Relaxed structures: amorphous Si78Zr22 oxynitride with 29% N

A learned potential made each cell by melting and quenching, and DFT then relaxed it at 0 K.

A cell of the glass, with its volume free (N18O45Si28Zr8), relaxed in r2SCAN+rVV10:
99
Lattice="11.0222 0 0 0 11.0222 0 0 0 11.0222" pbc="T T T"
N 1.1 4.106 0.249
O 9.076 6.801 0.222
Si 2.868 7.81 0.247
Si 0.997 10.524 0.347
Zr 2.971 4.314 0.449
Si 8.912 10.96 0.605
O 6.552 2.168 0.717
N 3.888 9.075 0.681
O 5.338 10.896 0.94
Si 5.053 1.615 0.963
O 8.337 9.573 1.142
N 2.549 6.469 1.163
Zr 9.599 8.092 1.674
O 9.051 1.059 1.77
O 1.255 10.551 1.934
Si 4.914 9.471 1.952
O 3.738 4.11 2.331
O 5.937 8.284 2.327
O 4.689 1.673 2.514
Si 1.838 6.757 2.703
O 0.242 7.2 2.755
O 2.554 8.204 2.966
N 8.636 7.424 3.212
Si 4.033 2.914 3.323
N 4.351 10.096 3.411
Si 0.58 10.57 3.438
O 6.733 5.145 3.524
N 10.131 9.783 3.495
Zr 8.849 0.655 3.637
O 7.026 10.88 3.656
O 0.234 1.163 3.848
Zr 6.816 7.134 3.762
O 2.68 2.289 3.994
O 2.136 5.73 3.961
Si 3.044 9.216 4.085
Si 5.713 10.378 4.393
N 8.097 2.668 4.466
N 5.242 3.093 4.548
Si 6.83 3.847 4.479
O 1.776 10.145 4.484
Si 1.19 2.261 4.624
O 0.552 3.747 4.636
Zr 10.028 7.723 4.771
O 6.086 8.943 5.133
O 3.605 8.251 5.245
Si 1.307 5.086 5.256
O 5.159 0.295 5.587
O 0.234 6.273 5.601
O 8.192 6.875 5.589
Si 5.172 1.926 5.758
O 8.97 0.66 5.877
O 6.917 4.559 6.049
Si 8.285 2.19 6.088
O 5.716 6.757 6.086
O 1.366 1.787 6.177
Si 4.95 8.214 6.157
O 9.749 9.107 6.177
O 6.616 2.004 6.543
N 2.302 4.325 6.603
Si 7.167 6.106 6.553
O 3.959 2.115 6.76
Si 9.092 10.348 6.934
Si 2.436 2.62 7.073
N 8.772 3.056 7.375
O 3.227 6.702 7.379
O 7.574 10.151 7.407
N 4.587 8.97 7.583
Si 3.275 5.141 7.808
O 4.761 4.571 8.085
O 7.573 6.027 8.109
O 10.061 10.886 8.107
Zr 6.637 3.567 8.16
Si 3.296 8.093 8.238
O 1.731 8.655 8.264
Zr 5.87 10.817 8.262
O 2.365 2.221 8.643
Si 9.483 3.348 8.867
N 6.147 1.791 9.032
N 10.423 4.77 8.968
O 10.133 8.261 8.961
O 2.427 4.944 9.236
O 10.456 2.116 9.357
Zr 9.245 6.458 9.371
Si 0.658 8.164 9.369
N 3.982 11.011 9.421
Si 9.89 0.617 9.517
N 8.026 3.551 9.809
O 3.451 7.54 9.776
O 6.085 9.601 9.837
Si 3.055 1.338 9.858
Si 0.832 4.96 9.87
O 0.68 6.645 9.94
N 8.314 0.694 10.226
Si 7.291 2.065 10.277
O 1.792 0.61 10.598
Si 4.716 10.057 10.556
O 1.348 8.867 10.848
N 10.444 10.669 10.854
N 3.851 2.302 11.016

A cell of the glass, with its volume free (N18O45Si28Zr8), relaxed in r2SCAN+rVV10:
99
Lattice="10.9141 0 0 0 10.9141 0 0 0 10.9141" pbc="T T T"
N 5.209 4.484 0.105
N 5.807 1.84 0.307
O 10.437 6.714 0.283
N 5.806 7.37 0.384
O 6.739 10.002 0.447
O 3.41 6.085 0.821
N 7.814 3.791 0.967
Si 5.102 5.955 1.109
Si 0.492 9.49 1.167
O 3.253 1.074 1.294
Zr 4.211 2.739 1.274
Si 6.437 8.685 1.337
N 10.061 1.911 1.361
O 9.856 10.025 1.44
Si 0.02 6.748 1.855
O 0.904 8.12 1.9
Si 8.65 2.799 1.957
N 1.113 10.799 1.994
Si 10.434 0.483 2.221
N 0.941 5.365 2.165
Si 2.608 5.586 2.195
O 7.755 8.282 2.182
O 5.294 9.252 2.326
O 7.707 1.465 2.509
O 3.324 4.15 2.543
Si 2.51 0.519 2.621
N 5.393 5.887 2.85
O 5.143 2.418 3.023
N 9.842 6.73 3.131
O 2.928 6.815 3.241
O 9.218 3.566 3.304
Si 6.44 1.531 3.493
Si 8.612 7.851 3.481
O 3.426 10.486 3.545
O 2.042 1.738 3.594
O 10.157 0.557 3.821
Si 4.867 9.782 3.791
Zr 10.759 4.867 3.91
Si 4.409 6.885 3.929
Zr 5.356 4.263 4.324
N 5.979 0.115 4.363
O 9.084 9.167 4.373
O 7.564 7.094 4.473
O 6.861 2.684 4.576
N 4.776 8.363 4.695
O 1.638 4.741 5.006
Si 9.572 10.556 5.036
O 10.754 2.944 5.214
Zr 1.779 2.456 5.35
Zr 8.71 3.1 5.427
O 9.303 5.165 5.387
N 4.3 5.911 5.362
O 8.32 0.661 5.539
O 3.693 3.434 5.462
Si 7.945 6.063 5.622
O 6.894 4.835 5.666
Si 6.719 0.308 5.906
Si 3.036 4.923 5.897
O 10.525 10.422 6.338
O 2.271 7.606 6.643
O 2.216 1.138 6.747
Zr 4.218 8.013 6.7
O 6.218 1.559 6.813
O 6.748 9.868 6.793
O 4.035 10.016 6.835
O 8.319 6.968 6.922
O 8.861 2.98 7.33
O 10.913 6.152 7.293
N 2.529 5.079 7.518
Si 1.572 6.487 7.622
Si 3.209 0.219 7.659
O 4.836 3.579 7.998
Si 9.45 6.464 7.962
Si 5.631 2.141 8.239
N 4.882 6.76 8.441
Si 7.155 9.899 8.38
Zr 10.664 10.29 8.385
O 4.198 1.224 8.49
O 8.743 10.101 8.489
O 2.03 10.179 8.465
O 8.795 5.22 8.734
Si 8.526 3.598 8.782
O 9.852 7.747 8.923
Zr 4.114 5.045 9.011
O 6.439 0.294 9.091
O 6.607 8.575 9.053
N 6.959 3.037 9.175
N 1.618 7.247 9.161
Si 2.338 8.865 9.537
O 10.78 0.84 9.646
Si 5.241 7.912 9.709
O 9.677 3.113 9.817
N 3.929 8.938 9.808
Si 0.163 7.571 10.005
N 0.749 9.166 10.402
O 8.344 0.933 10.607
Si 9.755 1.699 10.585
Si 6.787 0.556 10.711
Si 6.6 3.378 10.849

A cell of the glass, with its volume free (N18O43Si27Zr8), relaxed in r2SCAN+rVV10:
96
Lattice="10.7285 0 0 0 10.7285 0 0 0 10.7285" pbc="T T T"
O 3.621 8.1 0.082
O 4.394 10.625 0.221
N 8.878 10.469 0.27
O 1.38 0.489 0.446
Si 8.209 2.894 0.528
Si 6.96 5.776 0.503
O 4.635 2.863 0.709
Si 3.799 6.521 0.665
O 5.377 6.114 0.823
O 7.977 6.921 1.026
N 7.432 4.251 1.131
Si 2.751 8.587 1.404
O 1.079 8.678 1.475
Si 1.986 0.512 1.917
O 8.624 2.066 1.879
N 5.981 9.312 1.922
Si 4.832 10.459 1.856
N 2.752 6.908 2.008
Zr 9.316 0.06 2.244
O 10.459 6.636 2.213
N 3.15 10.008 2.242
Si 4.245 2.519 2.31
Si 8.911 7.157 2.351
N 2.568 2.066 2.452
Si 1.135 7.345 2.55
N 5.171 1.18 2.733
N 8.769 8.805 2.711
O 0.604 0.705 2.946
O 10.259 4.135 3.125
Si 7.118 9.194 3.081
Zr 8.253 4.082 3.162
O 4.442 3.779 3.348
N 8.145 6.138 3.478
O 7.644 0.056 3.581
Si 1.61 1.857 3.867
O 1.33 7.864 4.063
O 7.047 3.037 4.272
N 6.49 8.245 4.399
Zr 6.367 1.279 4.573
Si 0.047 4.352 4.641
Si 4.578 4.621 4.744
O 5.922 5.515 4.712
Si 7.077 6.641 4.652
O 2.304 0.779 4.863
N 1.04 3.006 4.93
O 3.346 5.592 5.04
O 0.65 5.653 5.34
O 9.289 4.26 5.425
O 5.077 10.458 5.44
O 3.901 8.301 5.628
Si 5.423 8.835 5.569
Zr 2.097 6.97 5.714
O 10.089 0.787 6.08
O 4.605 3.558 6.056
O 7.814 6.805 6.129
O 8.66 9.401 6.188
Zr 3.106 10.292 6.169
O 7.419 1.007 6.292
O 1.735 8.917 6.748
Si 8.729 0.218 6.774
Zr 0.681 2.033 6.758
Si 7.768 8.254 6.865
Si 9.109 4.45 7.042
O 6.198 8.647 6.998
O 7.542 4.237 7.342
O 2.141 0.837 7.421
O 5.293 5.665 7.496
Si 4.428 4.235 7.564
N 10.134 3.32 7.72
O 9.532 5.825 7.84
O 2.861 4.322 7.965
N 2.164 6.892 8.131
Si 2.317 8.549 8.309
Si 6.535 4.976 8.367
O 8.423 8.115 8.37
N 3.685 9.638 8.436
N 8.934 0.15 8.478
N 5.453 3.778 8.923
N 4.458 1.35 9.028
Si 2.204 5.462 9.011
Si 8.861 6.65 9.056
O 1.104 2.224 9.168
O 1.239 9.466 9.223
Si 0.006 3.417 9.292
Zr 2.403 0.685 9.433
O 6.491 10.21 9.401
Si 4.892 10.44 9.374
N 7.397 5.857 9.534
O 0.814 4.799 9.573
Zr 9.964 9.31 9.64
Si 7.834 0.339 9.759
Si 5.257 2.49 9.968
O 9.946 7.332 10.038
O 7.13 1.898 10.282
O 3.179 5.497 10.317
O 9.533 3.165 10.36

A cell of the glass, with its volume free (N18O45Si28Zr8), relaxed in r2SCAN+rVV10:
99
Lattice="10.6927 0 0 0 10.6927 0 0 0 10.6927" pbc="T T T"
O 5.825 0.422 0.029
O 3.458 10.134 0.044
Si 9.454 1.451 0.169
O 10.124 10.653 0.156
Zr 2.288 1.579 0.264
O 1.689 8.355 0.642
Si 4.805 10.169 0.978
N 3.899 6.263 1.114
Si 5.455 7.046 1.102
O 5.272 8.664 1.108
O 8.148 1.542 1.174
O 10.688 2.169 1.214
O 8.251 8.933 1.213
N 2.905 3.283 1.313
O 6.219 4.042 1.321
N 10.002 6.938 1.467
Zr 6.345 2.021 1.626
O 1.762 0.336 1.71
Si 0.797 7.677 1.825
N 4.7 0.559 2.246
Si 9.2 8.239 2.347
N 6.287 6.61 2.55
O 1.663 6.521 2.581
Si 3.247 6.309 2.656
N 0.109 8.966 2.695
Si 10.519 2.335 2.819
Si 2.694 3.371 2.978
Si 1.009 10.398 3.005
O 9.092 2.929 3.302
Zr 5.889 4.741 3.339
N 1.039 3.43 3.415
O 3.614 4.788 3.386
O 10.67 0.866 3.536
O 6.349 2.71 3.518
Si 3.813 0.626 3.723
O 3.786 7.39 3.724
O 3.404 2.216 3.849
Si 6.801 7.626 3.843
O 6.17 9.133 3.826
N 8.502 7.799 3.86
N 2.438 10.274 4.023
O 10.434 5.548 4.594
O 7.492 0.629 4.811
Si 0.462 4.138 4.841
Zr 7.976 2.549 4.916
O 4.846 0.373 4.964
Si 6.264 10.28 4.977
O 7.108 4.522 5.086
N 5.914 6.765 5.188
Si 4.216 7.201 5.287
O 0.748 8.681 5.315
Zr 9.95 7.236 5.428
Si 2.154 9.462 5.508
O 10.112 3.065 5.588
O 1.639 4.267 5.926
O 3.455 5.916 5.929
N 3.483 8.509 6.116
Si 6.916 5.758 6.264
O 6.458 9.447 6.36
O 8.345 6.503 6.457
Si 2.065 5.563 6.803
O 2.004 10.548 6.751
N 0.821 6.664 7.087
N 8.294 2.478 7.153
Si 9.958 2.722 7.204
O 0.084 1.383 7.614
N 6.175 5.1 7.662
Si 3.65 8.382 7.825
Si 0.86 0.011 7.868
O 10.596 9.368 7.859
Si 6.17 9.825 7.905
N 6.151 0.839 8.034
O 10.544 4.012 7.98
O 2.935 5.041 8.133
O 4.526 7.064 8.133
Si 4.599 5.451 8.194
Si 0.593 7.82 8.301
Si 7.584 1.695 8.428
O 4.625 9.551 8.367
N 2.231 8.315 8.784
O 7.245 9.09 8.832
O 1.526 0.022 9.413
O 8.486 0.755 9.4
Si 5.39 1.408 9.431
N 10.127 7.625 9.524
O 6.619 2.614 9.606
Si 0.167 3.82 9.579
O 3.937 1.916 9.702
O 1.57 2.978 9.675
O 4.68 4.752 9.686
O 9.595 2.822 9.912
Zr 6.843 4.842 9.92
Zr 8.862 9.303 10.008
Si 2.183 9.319 10.148
O 8.71 5.363 10.196
N 0.672 5.228 10.382
O 6.329 6.626 10.514
Zr 2.801 4.759 10.564
Si 10.018 6.281 10.581

A cell of the glass, with its volume free (N18O43Si28Zr7), relaxed in r2SCAN+rVV10:
96
Lattice="10.7906 0 0 0 10.7906 0 0 0 10.7906" pbc="T T T"
N 6.336 0.354 0.06
Zr 0.745 1.101 0.121
O 9.641 1.699 0.226
Si 8.848 3.111 0.182
O 6.095 5.561 0.186
O 0.633 10.036 0.493
O 9.829 6.009 0.571
Si 0.597 8.462 0.817
Si 6.43 1.803 0.941
N 5.071 2.937 1.06
O 4.952 7.804 1.193
O 2.082 7.999 1.338
Si 5.985 6.534 1.518
O 9.128 3.74 1.633
O 1.761 1.475 1.791
N 3.654 10.207 1.766
Si 9.287 6.659 1.949
Si 3.567 8.49 1.896
N 10.038 8.238 1.966
O 7.256 1.648 2.326
N 7.577 6.683 2.344
Si 2.813 0.613 2.697
Zr 4.257 3.814 2.757
N 5.439 5.511 2.762
O 2.808 5.201 3.014
N 10.095 5.693 3.133
Si 9.425 4.124 3.183
O 3.714 1.798 3.401
O 3.629 7.87 3.373
Si 9.472 9.039 3.421
Zr 8.637 1.164 3.618
Si 6.874 5.577 3.64
N 7.974 9.843 3.682
O 10.408 10.45 3.694
N 10.23 2.825 3.904
Si 2.888 6.541 3.932
N 7.925 4.314 3.963
O 2.086 10.767 4.032
O 1.401 7.014 4.304
O 5.226 3.391 4.529
Si 10.681 6.519 4.481
N 9.724 7.915 4.741
Si 0.763 10.651 4.927
Si 0.414 2.737 5.25
O 1.942 3.227 5.159
O 7.96 1.804 5.279
O 6.262 5.566 5.281
O 3.676 6.335 5.331
Si 7.419 9.586 5.272
Zr 3.75 2.42 5.447
O 6.753 8.145 5.695
Zr 7.244 3.543 5.802
O 10.664 5.571 5.806
N 0.295 1.159 5.929
O 0.692 9.397 5.929
O 6.336 10.638 5.869
O 3.93 0.591 5.978
Si 4.881 5.766 6.17
Si 9.987 8.788 6.222
O 8.778 9.874 6.193
O 4.151 4.439 6.835
Si 5.021 10.572 6.822
O 10.612 3.284 6.851
O 8.477 4.622 7.038
N 4.494 8.949 7.038
O 5.82 2.671 7.1
Si 10.066 4.887 7.141
Si 5.987 8.096 7.183
O 5.472 6.566 7.445
Si 10.423 1.616 7.524
O 3.305 2.341 7.823
N 9.984 8.173 7.778
O 2.506 10.431 7.923
O 8.931 1.288 8.027
Si 4.632 3.331 7.953
O 1.996 7.778 7.958
Si 3.164 8.927 8.121
O 5.391 0.308 8.347
N 7.048 8.831 8.267
Si 2.39 1.137 8.532
N 10.755 5.724 8.511
Si 0.526 7.387 8.543
N 0.782 1.531 8.754
Si 8.552 8.298 8.827
Zr 7.464 0.098 9.053
O 4.935 3.959 9.357
O 8.427 6.783 9.445
O 3.739 8.908 9.645
O 9.338 4.088 9.78
Si 9.583 5.686 9.808
O 8.828 9.598 9.787
O 2.92 1.062 10.089
O 0.44 7.753 10.133
N 7.218 2.918 10.627
Zr 4.422 10.521 10.569
Si 5.856 3.97 10.702

A cell of the glass, with its volume free (N18O45Si28Zr8), relaxed in r2SCAN+rVV10:
99
Lattice="10.6682 0 0 0 10.6682 0 0 0 10.6682" pbc="T T T"
O 7.228 0.268 0.148
O 1.186 3.8 0.061
O 0.716 1.342 0.25
N 0.952 6.682 0.216
Si 4.304 9.051 0.28
O 4.216 4.941 0.358
N 4.72 0.032 0.623
Si 10.46 0.019 0.632
O 5.664 8.146 0.594
O 3.197 2.281 0.827
O 8.27 8.661 0.809
O 0.682 9.401 0.845
Si 7.121 7.513 0.948
Si 1.619 2.49 1.03
Si 0.905 5.186 1.042
N 3.08 8.324 1.181
Zr 8.126 4.832 1.27
Si 1.373 8.028 1.262
Si 6.243 0.331 1.443
O 10.067 4.899 1.549
Si 3.887 4.75 1.893
O 6.192 1.753 2.166
N 9.908 0.369 2.296
N 2.175 4.847 2.265
O 7.34 6.63 2.271
N 1.112 2.533 2.606
N 6.975 10.054 2.731
O 4.596 3.56 2.767
O 7.284 3.936 2.766
N 1.052 7.501 2.824
O 4.564 5.889 2.864
Zr 3.423 7.57 3.122
Si 6.079 2.955 3.231
Si 8.682 10.21 3.227
Si 0.547 1.09 3.314
O 1.947 0.272 3.467
Si 1.675 3.821 3.619
O 5.398 8.126 3.704
O 9.288 8.756 3.777
Si 10.495 7.501 3.959
Si 5.876 9.619 4.01
O 9.346 6.339 4.058
O 4.6 10.642 4.102
O 0.369 4.141 4.538
O 8.48 0.437 4.583
N 2.801 8.801 4.574
Si 3.008 10.428 4.612
O 2.863 3.533 4.749
Zr 7.616 7.094 4.661
O 0.108 1.513 4.798
Zr 4.65 4.915 4.822
N 5.897 3.096 4.901
O 2.97 6.357 4.932
O 6.219 5.955 5.329
O 6.956 9.24 5.337
Si 0.06 2.934 5.61
N 0.51 7.507 5.611
Si 2.236 7.653 5.614
Si 7.684 0.016 5.929
O 2.739 0.259 6.114
O 6.263 0.745 6.106
O 9.218 3.033 6.191
Si 5.826 2.285 6.383
Si 2.961 3.329 6.7
O 3.892 4.734 6.741
N 8.439 6.942 6.732
O 4.263 2.287 6.842
N 1.283 2.958 6.789
Si 10.072 7.414 6.963
O 3.023 8.225 7.003
N 8.632 0.502 7.266
Si 8.635 2.252 7.507
O 9.968 8.961 7.454
N 6.981 2.663 7.729
O 0.588 0.497 7.999
O 5.232 7.006 7.984
Zr 2.403 10.207 7.99
O 0.106 6.564 8.206
Si 9.84 10.374 8.173
Si 3.81 7.656 8.32
Zr 7.185 6.806 8.372
O 2.796 3.531 8.534
O 9.699 2.582 8.684
Zr 1.071 2.405 8.786
O 6.156 4.818 8.837
N 2.824 6.476 8.939
Zr 4.099 4.909 8.995
O 1.416 8.7 9.049
O 7.425 8.746 9.006
N 2.922 0.976 9.217
Si 1.263 7.103 9.247
Si 6.577 3.271 9.286
O 4.071 8.99 9.262
O 5.218 2.493 9.843
N 9.535 10.365 9.869
Si 8.035 9.667 10.198
Si 4.053 1.404 10.378
O 7.635 3.501 10.488
O 7.552 6.385 10.464
